Relaxed structures from a DFT study of Co on Se's site in free-standing monolayer 2H-WSe2

They can include metastable forms and reference structures, such as a clean host or a free molecule. Learned potentials proposed many of the starting structures, and made any amorphous part.

A slab (CoSe71W36, charge +2, net moment 3 μB), relaxed in r2SCAN+rVV10:
108
Lattice="19.7951 0 0 -9.8975 17.143 0 0 0 19" pbc="T T F"
Se -0.001 1.912 7.71
Se 3.313 1.907 7.827
Se 16.483 1.907 7.824
Se -1.662 4.763 7.823
Se 1.663 4.76 7.825
Se -8.267 16.189 7.847
Se 8.269 16.19 7.845
Se 6.601 1.907 7.892
Se 9.897 1.911 7.906
Se 13.196 1.909 7.891
Se 4.953 4.767 7.893
Se 8.253 4.765 7.911
Se 11.544 4.764 7.911
Se 14.842 4.767 7.894
Se -3.308 7.611 7.899
Se -0.001 7.625 7.884
Se 3.31 7.612 7.899
Se 6.601 7.619 7.914
Se 9.897 7.624 7.92
Se 13.196 7.62 7.914
Se -4.956 10.476 7.914
Se -1.651 10.474 7.901
Se 1.653 10.472 7.9
Se 4.955 10.475 7.914
Se 8.254 10.476 7.917
Se 11.543 10.475 7.918
Se -6.607 13.333 7.904
Se -3.303 13.326 7.901
Se -0.001 13.332 7.902
Se 3.305 13.327 7.9
Se 6.608 13.331 7.903
Se 9.898 13.335 7.901
Se -4.944 16.186 7.879
Se -1.645 16.19 7.898
Se 1.647 16.188 7.898
Se 4.944 16.186 7.88
W -1.593 2.822 9.428
W 1.591 2.819 9.431
W 3.271 0.013 9.511
W 16.526 0.012 9.51
W 0.001 0.103 9.466
W 4.931 2.856 9.544
W 14.867 2.854 9.544
W -3.28 5.688 9.55
W 0.002 5.673 9.507
W 3.281 5.688 9.55
W 6.592 0.001 9.556
W 9.899 0.004 9.567
W 13.202 0.004 9.556
W 8.24 2.856 9.572
W 11.556 2.854 9.572
W 6.596 5.709 9.575
W 9.899 5.717 9.583
W 13.198 5.712 9.575
W -4.945 8.566 9.579
W -1.656 8.559 9.56
W 1.655 8.558 9.56
W 4.948 8.566 9.578
W 8.244 8.572 9.587
W 11.551 8.57 9.587
W -3.298 11.423 9.573
W 0.002 11.424 9.568
W 3.297 11.425 9.572
W 6.606 11.433 9.58
W 9.898 11.441 9.582
W 13.189 11.435 9.581
W -8.259 14.31 9.558
W -4.955 14.295 9.561
W -1.656 14.284 9.566
W 1.656 14.282 9.566
W 4.958 14.293 9.56
W 8.259 14.312 9.557
Se 3.217 1.9 11.166
Se 6.571 1.902 11.225
Se 9.897 1.905 11.237
Se 13.225 1.903 11.225
Se 16.581 1.898 11.166
Se -1.589 4.673 11.178
Se 1.59 4.672 11.177
Se 4.93 4.748 11.224
Se 14.865 4.749 11.223
Se 8.245 4.756 11.244
Se 11.552 4.754 11.245
Se -3.286 7.589 11.23
Se -0.001 7.577 11.201
Se 3.287 7.589 11.229
Se 6.591 7.611 11.249
Se 13.206 7.613 11.249
Se -4.948 10.478 11.243
Se -1.645 10.463 11.233
Se 1.647 10.461 11.234
Se 4.948 10.478 11.242
Se -3.308 13.337 11.233
Se 0 13.334 11.231
Se 3.31 13.338 11.233
Se -6.609 13.36 11.232
Se 6.611 13.359 11.231
Se 9.897 13.362 11.236
Se -4.979 16.212 11.207
Se -1.656 16.194 11.229
Se 1.658 16.192 11.228
Se 4.979 16.212 11.204
Se -8.291 16.281 11.184
Se 8.292 16.281 11.183
Co 0 2.037 11.29
Se 9.897 7.62 11.253
Se 8.251 10.483 11.251
Se 11.546 10.482 11.251

A slab (CoSe71W36, charge +1, net moment 2 μB), relaxed in r2SCAN+rVV10:
108
Lattice="19.7951 0 0 -9.8975 17.143 0 0 0 19" pbc="T T F"
Se 0.002 1.908 7.713
Se 3.311 1.911 7.835
Se 16.486 1.91 7.834
Se -1.663 4.76 7.835
Se 1.664 4.763 7.835
Se -8.262 16.186 7.848
Se 8.26 16.185 7.845
Se 6.602 1.91 7.903
Se 9.898 1.909 7.916
Se 13.194 1.91 7.902
Se 4.956 4.765 7.901
Se 8.252 4.765 7.92
Se 11.546 4.765 7.921
Se 14.842 4.765 7.904
Se -3.306 7.613 7.909
Se -0.001 7.626 7.889
Se 3.307 7.615 7.906
Se 6.603 7.62 7.922
Se 9.899 7.621 7.929
Se 13.194 7.62 7.924
Se -4.955 10.473 7.923
Se -1.654 10.475 7.91
Se 1.653 10.475 7.909
Se 4.955 10.473 7.92
Se 8.251 10.475 7.925
Se 11.546 10.475 7.926
Se -6.608 13.332 7.912
Se -3.302 13.328 7.911
Se -0.001 13.331 7.911
Se 3.301 13.328 7.908
Se 6.607 13.33 7.908
Se 9.899 13.33 7.909
Se -4.943 16.184 7.89
Se -1.648 16.19 7.907
Se 1.647 16.19 7.906
Se 4.942 16.184 7.888
W -1.585 2.816 9.439
W 1.587 2.819 9.437
W 3.271 0.017 9.517
W 16.524 0.015 9.514
W -0.003 0.093 9.459
W 0.001 5.677 9.513
W 6.591 0.004 9.564
W 9.898 0 9.576
W 13.204 0.004 9.563
W 4.928 2.854 9.552
W 8.243 2.857 9.581
W 11.554 2.857 9.581
W 14.869 2.853 9.552
W -3.282 5.689 9.558
W 3.286 5.691 9.555
W 6.596 5.712 9.582
W 9.899 5.714 9.591
W 13.202 5.711 9.584
W -4.946 8.564 9.587
W -1.65 8.56 9.567
W 1.651 8.56 9.566
W 4.947 8.565 9.584
W 8.248 8.572 9.593
W 11.548 8.572 9.595
W -6.603 11.435 9.588
W -3.301 11.426 9.581
W 0 11.422 9.575
W 3.301 11.426 9.578
W 6.603 11.434 9.585
W 9.898 11.435 9.588
W -8.261 14.313 9.563
W -4.957 14.29 9.569
W -1.653 14.286 9.574
W 1.653 14.286 9.573
W 4.957 14.289 9.566
W 8.26 14.31 9.56
Se 3.212 1.9 11.173
Se 6.572 1.904 11.231
Se 9.898 1.903 11.244
Se 13.224 1.903 11.23
Se 16.585 1.898 11.173
Se -1.589 4.672 11.181
Se 1.595 4.678 11.178
Se 4.93 4.748 11.23
Se 14.867 4.747 11.231
Se -3.283 7.59 11.235
Se 0.001 7.577 11.209
Se 3.286 7.592 11.233
Se -4.948 10.475 11.25
Se -1.647 10.464 11.239
Se 1.649 10.463 11.238
Se 4.948 10.476 11.247
Se -3.306 13.339 11.24
Se 0.001 13.332 11.238
Se 3.307 13.339 11.237
Se -6.613 13.36 11.238
Se 6.612 13.359 11.235
Se 9.897 13.359 11.238
Se -4.981 16.21 11.211
Se -1.658 16.194 11.236
Se 1.659 16.193 11.235
Se 4.981 16.209 11.208
Se -8.293 16.285 11.186
Se 8.289 16.277 11.182
Co 0.011 1.984 11.287
Se 8.243 4.757 11.251
Se 11.554 4.756 11.252
Se 6.593 7.614 11.253
Se 9.898 7.618 11.26
Se 13.203 7.613 11.255
Se 8.248 10.484 11.256
Se 11.547 10.484 11.257

A slab (CoSe71W36, charge +1, net moment 2 μB), relaxed in r2SCAN+rVV10:
108
Lattice="19.7951 0 0 -9.8975 17.143 0 0 0 19" pbc="T T F"
Se -0.001 1.905 7.781
Se 3.313 1.907 7.814
Se 16.487 1.912 7.817
Se -1.662 4.764 7.819
Se 1.659 4.774 7.81
Se -8.249 16.178 7.819
Se 8.245 16.178 7.813
Se 6.602 1.909 7.875
Se 9.898 1.907 7.884
Se 13.195 1.91 7.875
Se 4.954 4.764 7.872
Se 8.251 4.763 7.883
Se 11.546 4.763 7.884
Se 14.842 4.764 7.875
Se -3.305 7.617 7.876
Se -0.002 7.622 7.871
Se 3.305 7.619 7.873
Se 6.601 7.62 7.882
Se 9.898 7.619 7.887
Se 13.195 7.62 7.885
Se -4.951 10.474 7.886
Se -1.652 10.476 7.879
Se 1.651 10.476 7.877
Se 4.951 10.475 7.883
Se 8.249 10.473 7.883
Se 11.547 10.473 7.885
Se -6.602 13.328 7.876
Se -3.3 13.331 7.879
Se -0.001 13.333 7.882
Se 3.299 13.331 7.877
Se 6.601 13.328 7.874
Se 9.898 13.328 7.874
Se -4.944 16.187 7.872
Se -1.648 16.191 7.879
Se 1.648 16.192 7.878
Se 4.946 16.19 7.87
W 1.644 2.858 9.447
W -0.006 0.01 9.455
W 3.271 0.015 9.503
W 6.595 0.005 9.539
W 9.898 0 9.547
W 13.2 0.006 9.538
W 16.527 0.018 9.502
W -1.639 2.847 9.461
W 4.933 2.854 9.529
W 8.244 2.858 9.548
W 11.552 2.858 9.548
W 14.863 2.853 9.531
W -3.289 5.701 9.532
W -0.001 5.678 9.502
W 3.289 5.702 9.527
W 6.598 5.713 9.545
W 13.197 5.713 9.548
W -1.654 8.565 9.539
W 1.652 8.565 9.538
W 4.948 8.567 9.547
W 14.847 8.566 9.55
W -3.3 11.427 9.548
W 0 11.424 9.545
W 3.3 11.428 9.545
W 6.602 11.431 9.547
W 9.897 11.429 9.547
W 13.193 11.431 9.55
W -8.254 14.301 9.531
W -4.956 14.285 9.54
W -1.653 14.287 9.545
W 1.653 14.287 9.544
W 4.955 14.286 9.537
W 8.253 14.301 9.529
W 9.898 5.714 9.552
W 8.248 8.571 9.551
W 11.547 8.571 9.553
Co 0.05 1.898 11.073
Se 3.24 1.902 11.172
Se 6.581 1.907 11.205
Se 9.898 1.905 11.212
Se 13.214 1.906 11.205
Se 16.555 1.901 11.176
Se -1.618 4.709 11.177
Se 1.618 4.713 11.173
Se 4.938 4.756 11.198
Se 8.244 4.761 11.215
Se 11.55 4.76 11.216
Se 14.856 4.755 11.202
Se -3.292 7.602 11.207
Se 0 7.587 11.184
Se 3.292 7.602 11.203
Se 6.595 7.616 11.215
Se 9.897 7.619 11.219
Se 13.199 7.616 11.217
Se -4.949 10.475 11.214
Se -1.648 10.468 11.21
Se 1.649 10.468 11.208
Se 4.949 10.476 11.211
Se 8.248 10.479 11.215
Se 11.546 10.479 11.216
Se -6.609 13.347 11.207
Se -3.305 13.337 11.21
Se 0 13.333 11.208
Se 3.305 13.337 11.208
Se 6.608 13.348 11.203
Se 9.896 13.345 11.2
Se -8.277 16.245 11.175
Se -4.974 16.205 11.186
Se -1.656 16.193 11.209
Se 1.657 16.193 11.209
Se 4.976 16.206 11.184
Se 8.273 16.241 11.174

A slab (CoSe71W36, charge +1, net moment 4 μB), relaxed in r2SCAN+rVV10:
108
Lattice="19.7951 0 0 -9.8975 17.143 0 0 0 19" pbc="T T F"
Se 0.002 1.934 7.748
Se 3.366 1.881 7.78
Se 16.431 1.88 7.778
Se -1.655 4.773 7.831
Se 1.655 4.776 7.83
Se 6.62 1.904 7.877
Se 9.898 1.906 7.887
Se 13.177 1.903 7.876
Se 4.962 4.773 7.876
Se 8.257 4.771 7.896
Se 11.541 4.772 7.896
Se 14.835 4.772 7.877
Se -3.309 7.615 7.9
Se 0 7.63 7.879
Se 3.311 7.615 7.899
Se 6.605 7.631 7.911
Se 9.899 7.636 7.914
Se 13.192 7.631 7.911
Se -4.957 10.48 7.915
Se -1.653 10.468 7.906
Se 1.653 10.469 7.906
Se 4.958 10.48 7.913
Se 8.254 10.489 7.922
Se 11.542 10.489 7.922
Se -6.612 13.341 7.909
Se -3.301 13.321 7.901
Se 0 13.323 7.898
Se 3.301 13.321 7.9
Se 6.612 13.34 7.906
Se 9.898 13.35 7.915
Se -8.276 16.212 7.872
Se -4.936 16.174 7.874
Se -1.643 16.179 7.885
Se 1.641 16.18 7.885
Se 4.936 16.173 7.872
Se 8.275 16.209 7.869
W 1.708 2.795 9.407
W 18.089 2.787 9.408
W 3.299 0.024 9.509
W 16.497 0.021 9.507
W -0.003 0.132 9.507
W 4.944 2.852 9.521
W 14.854 2.85 9.52
W 0 5.706 9.514
W 3.294 5.686 9.538
W 16.503 5.686 9.538
W -3.294 17.14 9.542
W 3.293 17.139 9.541
W 9.897 -0.001 9.553
W 8.253 2.858 9.554
W 11.545 2.858 9.554
W 6.602 5.712 9.561
W 9.898 5.723 9.57
W 13.195 5.712 9.562
W -4.947 8.571 9.576
W -1.648 8.551 9.563
W 1.649 8.552 9.562
W 4.948 8.572 9.576
W 8.251 8.58 9.584
W 11.547 8.58 9.584
W -6.603 11.441 9.584
W -3.299 11.422 9.575
W 0 11.422 9.569
W 3.301 11.423 9.573
W 6.603 11.441 9.582
W 9.898 11.449 9.588
W -8.256 14.326 9.567
W -4.95 14.288 9.56
W -1.65 14.281 9.561
W 1.651 14.281 9.56
W 4.951 14.288 9.558
W 8.254 14.324 9.566
Se 3.274 1.894 11.178
Se 6.587 1.905 11.203
Se 9.899 1.903 11.221
Se 13.21 1.903 11.202
Se 16.524 1.891 11.178
Co 0.003 2.23 11.192
Se -1.603 4.651 11.164
Se 1.605 4.655 11.165
Se 4.942 4.743 11.206
Se 14.855 4.742 11.206
Se 8.248 4.757 11.229
Se 11.549 4.757 11.228
Se -3.29 7.581 11.224
Se 0.001 7.584 11.216
Se 3.292 7.582 11.223
Se 6.595 7.613 11.239
Se 9.899 7.622 11.247
Se 13.201 7.612 11.239
Se -4.948 10.478 11.245
Se -1.647 10.459 11.233
Se 1.649 10.46 11.232
Se 4.949 10.478 11.244
Se -3.301 13.336 11.231
Se 0.001 13.332 11.229
Se 3.302 13.337 11.23
Se -6.606 13.367 11.236
Se 6.605 13.366 11.235
Se 9.897 13.376 11.24
Se -4.962 16.208 11.199
Se -1.652 16.192 11.219
Se 1.652 16.193 11.218
Se 4.962 16.208 11.197
Se -8.276 16.301 11.191
Se 8.273 16.296 11.191
Se 8.248 10.489 11.252
Se 11.547 10.489 11.252

A slab (CoSe71W36, net moment 1 μB), relaxed in r2SCAN+rVV10:
108
Lattice="19.7951 0 0 -9.8975 17.143 0 0 0 19" pbc="T T F"
Se -0.008 1.899 7.759
Se 3.301 1.908 7.84
Se 16.486 1.91 7.831
Se -1.661 4.788 7.812
Se 1.653 4.761 7.841
Se -8.23 16.165 7.811
Se 8.247 16.178 7.83
Se 6.596 1.909 7.899
Se 9.897 1.908 7.911
Se 13.195 1.909 7.896
Se 4.945 4.759 7.899
Se 8.244 4.761 7.913
Se 11.542 4.762 7.908
Se 14.839 4.765 7.887
Se -3.305 7.625 7.887
Se 0.002 7.633 7.877
Se 3.303 7.614 7.898
Se 6.596 7.615 7.913
Se 9.893 7.616 7.913
Se 13.192 7.62 7.903
Se -4.949 10.475 7.901
Se -1.648 10.482 7.894
Se 1.656 10.48 7.9
Se 4.951 10.473 7.911
Se 8.246 10.471 7.908
Se 11.546 10.471 7.903
Se -6.596 13.324 7.887
Se -3.293 13.331 7.894
Se 0.006 13.336 7.903
Se 3.304 13.334 7.903
Se 6.602 13.329 7.895
Se 9.897 13.325 7.887
Se -4.935 16.184 7.877
Se -1.643 16.193 7.9
Se 1.653 16.194 7.903
Se 4.951 16.191 7.891
W 0.034 0.017 9.442
W -1.616 2.876 9.444
W 3.28 -0.001 9.508
W 16.53 0.019 9.516
W 1.584 2.818 9.467
W 4.923 2.848 9.55
W 14.866 2.857 9.542
W -3.287 5.706 9.536
W -0.01 5.697 9.509
W 3.279 5.696 9.549
W -8.248 14.3 9.536
W 8.258 14.302 9.542
W 6.595 0.001 9.556
W 9.901 0 9.57
W 13.207 0.007 9.561
W 8.24 2.855 9.574
W 11.554 2.857 9.572
W 6.589 5.708 9.574
W 9.895 5.711 9.578
W 13.198 5.714 9.565
W -4.947 8.569 9.564
W -1.65 8.569 9.55
W 1.65 8.567 9.556
W 4.943 8.565 9.574
W 8.245 8.569 9.578
W 11.547 8.571 9.573
W -6.599 11.43 9.564
W -3.297 11.429 9.562
W 0.002 11.428 9.564
W 3.302 11.43 9.57
W 6.602 11.433 9.572
W 9.899 11.429 9.565
W -4.95 14.285 9.55
W -1.649 14.287 9.564
W 1.657 14.289 9.568
W 4.96 14.29 9.561
Co -0.014 1.893 11.121
Se 3.207 1.886 11.177
Se 6.57 1.901 11.225
Se 9.898 1.904 11.236
Se 13.226 1.909 11.224
Se 16.587 1.919 11.174
Se -1.614 4.713 11.179
Se 1.589 4.691 11.176
Se 4.922 4.746 11.223
Se 8.239 4.757 11.241
Se 11.554 4.76 11.237
Se 14.865 4.756 11.211
Se -3.289 7.601 11.215
Se -0.003 7.592 11.2
Se 3.283 7.596 11.225
Se 6.59 7.613 11.241
Se 9.898 7.618 11.241
Se 13.203 7.617 11.233
Se -4.947 10.477 11.227
Se -1.648 10.469 11.224
Se 1.649 10.469 11.228
Se 4.949 10.476 11.236
Se 8.25 10.482 11.237
Se 11.549 10.482 11.233
Se -3.304 13.337 11.224
Se 0.002 13.334 11.229
Se 3.311 13.341 11.231
Se -6.608 13.35 11.215
Se 6.618 13.356 11.224
Se 9.903 13.352 11.211
Se -8.272 16.246 11.179
Se -4.974 16.2 11.2
Se -1.656 16.193 11.228
Se 1.662 16.196 11.231
Se 4.988 16.212 11.205
Se 8.306 16.261 11.173

A slab (CoSe71W36, net moment 3 μB), relaxed in r2SCAN+rVV10:
108
Lattice="19.7951 0 0 -9.8975 17.143 0 0 0 19" pbc="T T F"
Se -0.02 1.891 7.741
Se 16.487 1.912 7.836
Se -1.663 4.814 7.807
Se -8.207 16.151 7.805
Se 8.249 16.175 7.834
Se 3.277 1.915 7.869
Se 6.588 1.912 7.916
Se 9.895 1.911 7.926
Se 13.199 1.914 7.908
Se 1.648 4.737 7.868
Se 4.939 4.755 7.922
Se 8.239 4.76 7.932
Se 11.539 4.762 7.923
Se 14.836 4.767 7.892
Se -3.306 7.636 7.889
Se 0.008 7.639 7.882
Se 3.301 7.605 7.916
Se 6.593 7.61 7.932
Se 9.89 7.613 7.928
Se 13.19 7.62 7.912
Se -4.947 10.476 7.904
Se -1.642 10.486 7.899
Se 1.661 10.481 7.91
Se 4.954 10.469 7.925
Se 8.245 10.467 7.922
Se 11.545 10.468 7.911
Se -6.586 13.317 7.889
Se -3.286 13.333 7.899
Se 0.012 13.339 7.91
Se 3.308 13.334 7.913
Se 6.608 13.328 7.907
Se 9.897 13.32 7.891
Se -4.927 16.187 7.883
Se -1.639 16.197 7.91
Se 1.655 16.197 7.914
Se 4.95 16.19 7.892
W 0.064 0.011 9.421
W -1.601 2.906 9.424
W 16.528 0.017 9.516
W 1.534 2.793 9.496
W 14.876 2.861 9.548
W -3.289 5.716 9.535
W -0.016 5.704 9.515
W -8.24 14.292 9.534
W 8.267 14.307 9.546
W -6.615 17.133 9.514
W 6.597 0 9.568
W 9.903 0.002 9.582
W 13.213 0.008 9.569
W 4.913 2.846 9.572
W 8.236 2.854 9.592
W 11.556 2.858 9.586
W 3.272 5.687 9.572
W 6.584 5.705 9.595
W 9.893 5.711 9.594
W 13.199 5.715 9.575
W -4.947 8.572 9.569
W -1.648 8.574 9.554
W 1.65 8.569 9.568
W 4.941 8.561 9.591
W 8.244 8.567 9.594
W 11.547 8.57 9.584
W -6.596 11.428 9.568
W -3.294 11.431 9.566
W 0.006 11.431 9.571
W 3.305 11.431 9.582
W 6.604 11.433 9.585
W 9.901 11.428 9.574
W -4.945 14.284 9.554
W -1.644 14.289 9.571
W 1.661 14.291 9.577
W 4.964 14.294 9.568
Co -0.168 1.802 11.239
Se 3.189 1.876 11.191
Se 6.566 1.896 11.241
Se 9.9 1.904 11.25
Se 13.237 1.911 11.233
Se 16.618 1.92 11.17
Se -1.618 4.731 11.18
Se 1.57 4.681 11.192
Se 4.914 4.741 11.246
Se 14.872 4.76 11.217
Se -3.288 7.607 11.218
Se -0.005 7.597 11.207
Se 3.277 7.594 11.241
Se 13.206 7.619 11.241
Se -4.943 10.478 11.233
Se -1.646 10.472 11.229
Se 1.65 10.472 11.239
Se 4.951 10.477 11.249
Se 8.253 10.484 11.25
Se 11.552 10.483 11.241
Se -6.602 13.348 11.217
Se -3.301 13.337 11.229
Se 0.006 13.336 11.237
Se 3.316 13.344 11.24
Se 6.625 13.363 11.232
Se 9.909 13.355 11.216
Se -8.26 16.232 11.179
Se -4.971 16.196 11.207
Se -1.652 16.192 11.239
Se 1.668 16.198 11.241
Se 4.993 16.215 11.211
Se 8.323 16.285 11.17
Se 8.238 4.755 11.259
Se 11.557 4.761 11.25
Se 6.589 7.612 11.259
Se 9.899 7.619 11.256

A slab (CoSe71W36, charge +1, net moment 2 μB), relaxed in HSE06:
108
Lattice="19.7233 0 0 -9.8616 17.0809 0 0 0 19" pbc="T T F"
Se 0.003 1.897 7.68
Se 3.29 1.913 7.789
Se 16.44 1.914 7.796
Se -1.655 4.732 7.798
Se 1.656 4.744 7.789
Se -0.002 7.597 7.84
Se -8.23 16.123 7.789
Se -4.928 16.13 7.84
Se 4.925 16.131 7.838
Se 8.225 16.121 7.786
Se 6.573 1.907 7.857
Se 9.862 1.904 7.869
Se 13.152 1.907 7.857
Se 4.937 4.747 7.853
Se 8.221 4.747 7.871
Se 11.506 4.747 7.873
Se 14.79 4.747 7.858
Se -3.293 7.584 7.859
Se 3.294 7.589 7.853
Se 6.579 7.591 7.869
Se 9.863 7.591 7.877
Se 13.147 7.59 7.874
Se -4.936 10.435 7.871
Se -1.648 10.438 7.858
Se 1.645 10.439 7.856
Se 4.935 10.436 7.865
Se 8.221 10.435 7.869
Se 11.505 10.434 7.872
Se -6.584 13.282 7.858
Se -3.291 13.283 7.859
Se -0.002 13.286 7.859
Se 3.287 13.283 7.855
Se 6.58 13.28 7.851
Se 9.863 13.279 7.852
Se -1.644 16.136 7.858
Se 1.641 16.136 7.857
W -0.003 0.072 9.393
W -1.571 2.803 9.408
W 1.582 2.812 9.394
W 3.252 0.02 9.463
W 6.564 0.007 9.512
W 9.861 0.002 9.524
W 13.156 0.005 9.511
W 16.467 0.017 9.462
W 4.903 2.846 9.505
W 8.211 2.849 9.53
W 11.513 2.848 9.53
W 14.82 2.845 9.507
W -3.271 5.67 9.509
W 0.001 5.658 9.465
W 3.276 5.676 9.501
W 6.571 5.692 9.529
W 9.863 5.693 9.538
W 13.154 5.69 9.533
W -4.927 8.533 9.532
W -1.644 8.531 9.513
W 1.644 8.531 9.51
W 4.928 8.534 9.526
W 8.218 8.541 9.536
W 11.507 8.54 9.539
W -6.58 11.393 9.531
W -3.289 11.387 9.525
W -0.001 11.383 9.519
W 3.288 11.387 9.521
W 6.578 11.393 9.526
W 9.862 11.392 9.529
W -4.942 14.239 9.513
W -1.649 14.237 9.52
W 1.646 14.236 9.518
W 4.939 14.238 9.508
W -8.232 14.259 9.505
W 8.227 14.254 9.5
Se 3.191 1.891 11.128
Se 16.529 1.888 11.129
Se -1.588 4.665 11.13
Se 1.597 4.675 11.121
Se 4.964 16.149 11.15
Se -8.262 16.221 11.127
Se 8.254 16.207 11.12
Se 6.546 1.899 11.177
Se 9.862 1.897 11.188
Se 13.177 1.896 11.177
Se 4.912 4.736 11.175
Se 8.212 4.742 11.196
Se 11.512 4.741 11.197
Se 14.813 4.732 11.18
Se -3.272 7.567 11.179
Se 0.001 7.554 11.152
Se 3.274 7.57 11.174
Se 6.568 7.589 11.194
Se 9.861 7.592 11.201
Se 13.155 7.588 11.198
Se -4.93 10.439 11.19
Se -1.642 10.429 11.18
Se 1.642 10.429 11.178
Se 4.93 10.439 11.185
Se 8.217 10.446 11.193
Se 11.504 10.446 11.196
Se -6.59 13.311 11.177
Se -3.297 13.293 11.18
Se -0.001 13.286 11.179
Se 3.295 13.291 11.177
Se 6.586 13.308 11.173
Se 9.859 13.307 11.175
Se -1.655 16.136 11.18
Se 1.653 16.135 11.179
Se -4.967 16.153 11.152
Co 0.055 1.863 11.32

A slab (CoSe71W36, charge +1, net moment 4 μB), relaxed in HSE06:
108
Lattice="19.7233 0 0 -9.8616 17.0809 0 0 0 19" pbc="T T F"
Se 0 1.924 7.73
Se 3.341 1.884 7.77
Se 16.383 1.884 7.77
Se -1.651 4.753 7.809
Se 1.651 4.753 7.809
Se -8.242 16.146 7.837
Se 8.242 16.146 7.837
Se 6.589 1.899 7.858
Se 9.862 1.9 7.868
Se 13.134 1.899 7.858
Se 4.942 4.754 7.857
Se 8.226 4.752 7.875
Se 11.498 4.752 7.875
Se 14.782 4.754 7.857
Se -3.298 7.587 7.873
Se 0 7.599 7.853
Se 3.298 7.587 7.872
Se 6.579 7.6 7.886
Se 9.862 7.604 7.889
Se 13.144 7.6 7.886
Se -4.939 10.442 7.886
Se -1.646 10.432 7.878
Se 1.646 10.432 7.878
Se 4.94 10.442 7.886
Se 8.224 10.448 7.893
Se 11.5 10.448 7.893
Se -6.586 13.291 7.879
Se -3.289 13.275 7.874
Se 0 13.278 7.872
Se 3.289 13.275 7.874
Se 6.586 13.291 7.879
Se 9.862 13.299 7.885
Se -4.919 16.12 7.851
Se -1.636 16.123 7.863
Se 1.636 16.123 7.863
Se 4.919 16.121 7.85
W 1.682 2.783 9.393
W 18.041 2.782 9.392
W 3.281 0.023 9.482
W 9.862 0 9.529
W 16.443 0.022 9.481
W 0 0.117 9.466
W 4.921 2.842 9.502
W 8.219 2.848 9.531
W 11.504 2.848 9.531
W 14.803 2.842 9.502
W 0 5.68 9.486
W 3.281 5.669 9.512
W 6.578 5.69 9.536
W 9.862 5.701 9.544
W 13.145 5.69 9.536
W 16.442 5.669 9.512
W -4.928 8.541 9.546
W -1.643 8.522 9.531
W 1.644 8.522 9.531
W 4.929 8.541 9.546
W -3.288 11.382 9.543
W 0 11.383 9.538
W 3.288 11.382 9.543
W -4.934 14.238 9.53
W -1.645 14.23 9.533
W 1.645 14.23 9.533
W 4.934 14.238 9.53
W -8.225 14.269 9.534
W 8.225 14.269 9.534
W -3.282 17.078 9.517
W 3.282 17.078 9.517
W 8.219 8.547 9.554
W 11.505 8.547 9.554
W -6.58 11.399 9.551
W 6.58 11.399 9.551
W 9.862 11.406 9.556
Se -1.6 4.643 11.132
Se 1.601 4.644 11.132
Se 3.251 1.885 11.153
Se 6.559 1.896 11.177
Se 9.862 1.896 11.194
Se 13.164 1.896 11.177
Se 16.472 1.885 11.153
Se 4.921 4.729 11.18
Se 8.218 4.74 11.202
Se 11.506 4.74 11.202
Se 14.802 4.729 11.18
Se -3.279 7.559 11.192
Se 0 7.557 11.18
Se 3.279 7.559 11.192
Se 6.57 7.586 11.207
Se 9.862 7.595 11.215
Se 13.154 7.586 11.207
Se -4.931 10.442 11.209
Se -1.641 10.422 11.198
Se 1.641 10.423 11.198
Se 4.931 10.442 11.209
Se 8.22 10.45 11.217
Se 11.504 10.45 11.217
Se -6.582 13.316 11.201
Se -3.292 13.288 11.197
Se 0 13.284 11.197
Se 3.292 13.288 11.197
Se 6.582 13.316 11.201
Se 9.862 13.324 11.205
Se -4.947 16.15 11.167
Se -1.646 16.133 11.19
Se 1.646 16.133 11.19
Se 4.947 16.15 11.167
Se -8.246 16.233 11.156
Se 8.246 16.233 11.157
Co 0 2.115 11.27
